Relaxed structures from a DFT study of anatase TiO2 with 1 V for Ti and 1 N for O in 8 formula units; lowest arrangement found, stress-free

They can include metastable forms, forms that only their symmetry keeps from distorting, and reference structures, such as a clean host or a free molecule. Many lattices were held, and may come from another functional. Learned potentials proposed many of the starting structures, and made any amorphous part.

A crystal, started in the anatase structure (Ti7VNO15), loosely relaxed in PBEsol with the lattice free:
{"group": "Cm", "cell": {"a": 7.632, "b": 7.487, "c": 9.453, "beta": 90.53}, "sites": [["N", "2a", 0.0001, 0, 0.2989], ["O", "2a", 0.2421, 0.5, 0.0407], ["O", "2a", 0.2471, 0, 0.0419], ["O", "2a", 0.2489, 0, 0.4699], ["O", "2a", 0.2513, 0.5, 0.4633], ["O", "2a", 0.4868, 0.5, 0.7103], ["O", "2a", 0.4963, 0, 0.7046], ["O", "2a", 0.4967, 0, 0.296], ["O", "4b", 0.0004, 0.2432, 0.536], ["O", "4b", 0.2421, 0.2463, 0.7894], ["O", "4b", 0.2477, 0.2508, 0.2085], ["O", "4b", 0.4938, 0.2519, 0.9566], ["Ti", "2a", 0.0189, 0.5, 0.5015], ["Ti", "2a", 0.2444, 0.5, 0.2521], ["Ti", "2a", 0.2514, 0, 0.2467], ["Ti", "4b", 0.2436, 0.2513, 0.9942], ["Ti", "4b", 0.489, 0.2556, 0.7469], ["V", "2a", 0.0219, 0, 0.4805]]}

A crystal, started in the anatase structure (Ti7VNO15), relaxed in PBEsol with the lattice free:
{"group": "Cm", "cell": {"a": 7.639, "b": 7.498, "c": 9.44, "beta": 90.33}, "sites": [["N", "2a", 0.4987, 0.5, 0.7229], ["O", "2a", 0.246, 0.5, 0.9553], ["O", "2a", 0.2478, 0, 0.5412], ["O", "2a", 0.2521, 0, 0.9583], ["O", "2a", 0.2531, 0.5, 0.5495], ["O", "2a", 0.4972, 0.5, 0.2929], ["O", "2a", 0.4989, 0, 0.2904], ["O", "2a", 0.4995, 0, 0.7068], ["O", "4b", 0, 0.251, 0.4597], ["O", "4b", 0.248, 0.2506, 0.2076], ["O", "4b", 0.2519, 0.2545, 0.7889], ["O", "4b", 0.4973, 0.2525, 0.0405], ["Ti", "2a", 0.0015, 0, 0.4998], ["Ti", "2a", 0.267, 0, 0.7534], ["Ti", "2a", 0.4926, 0, 0.5063], ["Ti", "4b", 0.2434, 0.2531, 0.9991], ["Ti", "4b", 0.4987, 0.2481, 0.2469], ["V", "2a", 0.2838, 0.5, 0.7434]]}

A crystal, started in the anatase structure (Ti7VNO15), relaxed in r2SCAN+rVV10 with the lattice free:
{"group": "Cm", "cell": {"a": 7.64, "b": 7.512, "c": 9.422, "beta": 90.39}, "sites": [["N", "2a", 0.4979, 0.5, 0.7238], ["O", "2a", 0.0001, 0.5, 0.7074], ["O", "2a", 0.2457, 0.5, 0.9557], ["O", "2a", 0.2482, 0, 0.5412], ["O", "2a", 0.2529, 0, 0.9589], ["O", "2a", 0.2534, 0.5, 0.5487], ["O", "2a", 0.4974, 0.5, 0.2924], ["O", "2a", 0.4984, 0, 0.29], ["O", "4b", 0.0004, 0.251, 0.4601], ["O", "4b", 0.2478, 0.2509, 0.208], ["O", "4b", 0.2513, 0.2541, 0.7885], ["O", "4b", 0.497, 0.253, 0.04], ["Ti", "2a", 0.0021, 0, 0.4991], ["Ti", "2a", 0.2678, 0, 0.7534], ["Ti", "2a", 0.4942, 0, 0.5061], ["Ti", "4b", 0.2425, 0.2531, 0.9987], ["Ti", "4b", 0.4983, 0.248, 0.247], ["V", "2a", 0.2842, 0.5, 0.7439]]}

A crystal, started in the anatase structure (Ti7VNO15), relaxed in LDA with the lattice free:
{"group": "Cm", "cell": {"a": 7.571, "b": 7.444, "c": 9.35, "beta": 90.45}, "sites": [["N", "2a", 0.4987, 0.5, 0.7228], ["O", "2a", 0.0014, 0.5, 0.708], ["O", "2a", 0.2448, 0.5, 0.9547], ["O", "2a", 0.2489, 0, 0.5411], ["O", "2a", 0.2519, 0, 0.9586], ["O", "2a", 0.2529, 0.5, 0.5483], ["O", "2a", 0.4974, 0.5, 0.2926], ["O", "2a", 0.499, 0, 0.2906], ["O", "4b", 0.0004, 0.2507, 0.4602], ["O", "4b", 0.2478, 0.2507, 0.2081], ["O", "4b", 0.2516, 0.2544, 0.7881], ["O", "4b", 0.4966, 0.253, 0.0399], ["Ti", "2a", 0.0022, 0, 0.501], ["Ti", "2a", 0.2672, 0, 0.7529], ["Ti", "2a", 0.4947, 0, 0.5059], ["Ti", "4b", 0.2432, 0.2528, 0.9989], ["Ti", "4b", 0.4984, 0.2486, 0.2473], ["V", "2a", 0.282, 0.5, 0.7439]]}
